Relaxed structures: Immm CsS(101) on F-43m InAs(110)

3 cells of CsS(101) on 4 of InAs(110), with [11-1] along [001]; the film is strained by −3.1% and −4.1% in the plane and +4.5% along its normal. The learned potential PET-MAD placed the film on the substrate, for up to three pairs of terminations. DFT then relaxed up to 6 Å on each side of the interface, with the rest of the substrate held and the rest of the film rigid, and the same atoms of each slab alone.

The interface (44 As, 30 Cs, 44 In and 30 S atoms), relaxed in r2SCAN+rVV10:
148
Lattice="0 6.0877 0 -17.2187 0 0 0 0 60.48" pbc="T T F"
As -15.061 1.722 7.026
As -10.756 1.722 7.026
As -6.452 1.722 7.026
As -2.147 1.722 7.026
In -17.216 0.433 7.758
In -12.911 0.433 7.758
In -8.607 0.433 7.758
In -4.302 0.433 7.758
In -15.057 3.034 9.337
In -10.752 3.034 9.337
In -6.447 3.034 9.337
In -2.143 3.034 9.337
As -17.21 4.554 9.46
As -12.905 4.554 9.46
As -8.6 4.554 9.46
As -4.296 4.554 9.46
In -17.215 0.021 11.612
In -12.911 0.021 11.612
In -8.606 0.021 11.612
In -4.301 0.021 11.612
As -15.062 1.553 11.553
As -10.758 1.553 11.553
As -6.453 1.553 11.553
As -2.148 1.553 11.553
In -15.066 3.044 13.729
In -10.762 3.044 13.729
In -6.457 3.044 13.729
In -2.152 3.044 13.729
As -12.914 4.566 13.729
As -8.609 4.566 13.729
As -4.305 4.566 13.729
As 0 4.566 13.729
In -12.914 0 15.881
In -8.609 0 15.881
In -4.305 0 15.881
In 0 0 15.881
As -15.066 1.522 15.881
As -10.762 1.522 15.881
As -6.457 1.522 15.881
As -2.152 1.522 15.881
In -15.066 3.044 18.034
In -10.762 3.044 18.034
In -6.457 3.044 18.034
In -2.152 3.044 18.034
As -12.914 4.566 18.034
As -8.609 4.566 18.034
As -4.305 4.566 18.034
As 0 4.566 18.034
In -12.914 0 20.186
In -8.609 0 20.186
In -4.305 0 20.186
In 0 0 20.186
As -15.066 1.522 20.186
As -10.762 1.522 20.186
As -6.457 1.522 20.186
As -2.152 1.522 20.186
In -15.066 3.044 22.338
In -10.762 3.044 22.338
In -6.457 3.044 22.338
In -2.152 3.044 22.338
As -12.914 4.566 22.338
As -8.609 4.566 22.338
As -4.305 4.566 22.338
As 0 4.566 22.338
In -12.93 0.025 24.451
In -8.602 0.016 24.464
In -4.311 0.011 24.469
In -0.006 0.014 24.466
As -10.763 1.542 24.509
As -2.159 1.55 24.524
As -15.079 1.557 24.525
As -6.457 1.557 24.53
As -12.939 4.552 26.597
As -8.605 4.565 26.631
As -4.321 4.554 26.639
As -0.007 4.558 26.632
In -2.16 3.029 26.739
In -10.767 3.053 26.692
In -15.087 3.014 26.757
In -6.47 3.008 26.765
In -12.925 0.436 28.282
In -4.309 0.441 28.336
In -8.631 0.432 28.352
In -0.002 0.423 28.353
As -10.78 1.755 29
As -15.061 1.709 29.081
As -6.468 1.704 29.1
As -2.165 1.723 29.055
Cs -5.99 4.572 31.863
Cs -0.215 2.751 32.047
Cs -11.746 0.723 32.317
S -5.131 1.627 33.354
S -3.453 2.886 33.385
S -9.114 4.94 33.383
S -16.654 5.809 33.403
S -14.934 0.913 33.451
S -10.859 3.782 33.514
Cs -8.266 1.913 34.778
Cs -14.069 3.963 34.786
Cs -2.588 5.941 34.761
Cs -4.64 2.848 36.633
Cs -16.134 0.836 36.684
Cs -10.353 4.904 36.697
S -2.061 1.015 38.056
S -9.542 1.874 38.074
S -7.801 3.044 38.056
S -15.282 3.903 38.074
S -13.54 5.074 38.056
S -3.803 5.933 38.074
Cs -6.956 0.014 39.397
Cs -12.695 2.043 39.397
Cs -1.216 4.072 39.397
Cs -3.214 0.845 41.382
Cs -8.953 2.874 41.382
Cs -14.693 4.903 41.382
S -6.365 1.014 42.701
S -13.846 1.873 42.72
S -12.105 3.043 42.701
S -2.367 3.902 42.72
S -0.626 5.073 42.701
S -8.106 5.931 42.72
Cs -11.259 0.013 44.043
Cs -16.999 2.042 44.043
Cs -5.52 4.071 44.043
Cs -7.518 0.844 46.027
Cs -13.257 2.873 46.027
Cs -1.778 4.902 46.027
S -10.669 1.013 47.347
S -16.409 3.042 47.347
S -4.93 5.072 47.347
S -0.931 1.872 47.365
S -6.671 3.901 47.365
S -12.41 5.931 47.365
Cs -15.567 0.029 48.739
Cs -4.088 2.058 48.739
Cs -9.828 4.087 48.739
Cs -11.854 0.896 50.658
Cs -0.375 2.925 50.658
Cs -6.114 4.954 50.658
S -15.026 1.108 52.027
S -5.269 1.914 52.023
S -3.546 3.137 52.027
S -11.009 3.943 52.023
S -9.286 5.167 52.027
S -16.748 5.972 52.023
Cs -2.725 0.152 53.364
Cs -8.464 2.181 53.364
Cs -14.204 4.21 53.364

The strained slab of Immm CsS(101) alone (30 Cs and 30 S atoms), relaxed in r2SCAN+rVV10:
60
Lattice="0 6.0877 0 -17.2187 0 0 0 0 34.56" pbc="T T F"
Cs -11.73 0.675 6.636
Cs -0.253 2.698 6.625
Cs -5.986 4.736 6.626
S -14.924 0.918 7.95
S -5.174 1.745 7.973
S -3.444 2.955 7.953
S -10.913 3.77 7.971
S -9.181 4.977 7.952
S -16.652 5.793 7.974
Cs -8.327 1.951 9.35
Cs -14.07 3.98 9.348
Cs -2.591 6.014 9.35
Cs -16.093 0.814 11.246
Cs -4.615 2.842 11.248
Cs -10.357 4.872 11.248
S -2.047 1.002 12.627
S -9.528 1.861 12.646
S -7.787 3.031 12.627
S -15.268 3.89 12.646
S -13.526 5.06 12.627
S -3.788 5.919 12.646
Cs -6.941 0.001 13.969
Cs -12.681 2.03 13.969
Cs -1.202 4.059 13.969
Cs -3.2 0.831 15.953
Cs -8.939 2.86 15.953
Cs -14.679 4.89 15.953
S -6.351 1.001 17.273
S -13.832 1.86 17.291
S -12.091 3.03 17.273
S -2.353 3.889 17.291
S -0.612 5.059 17.273
S -8.092 5.918 17.291
Cs -11.245 -0.001 18.614
Cs -16.985 2.029 18.614
Cs -5.506 4.058 18.614
Cs -7.504 0.83 20.599
Cs -13.243 2.859 20.599
Cs -1.764 4.889 20.599
S -10.655 1 21.919
S -0.917 1.859 21.937
S -16.395 3.029 21.919
S -6.657 3.888 21.937
S -4.916 5.058 21.919
S -12.396 5.917 21.937
Cs -15.553 0.016 23.311
Cs -4.074 2.045 23.311
Cs -9.814 4.074 23.311
Cs -11.84 0.883 25.229
Cs -0.36 2.912 25.229
Cs -6.1 4.941 25.229
S -15.011 1.095 26.599
S -5.255 1.9 26.595
S -3.532 3.124 26.599
S -10.995 3.93 26.595
S -9.272 5.153 26.599
S -16.734 5.959 26.595
Cs -2.711 0.139 27.935
Cs -8.45 2.168 27.935
Cs -14.19 4.197 27.935
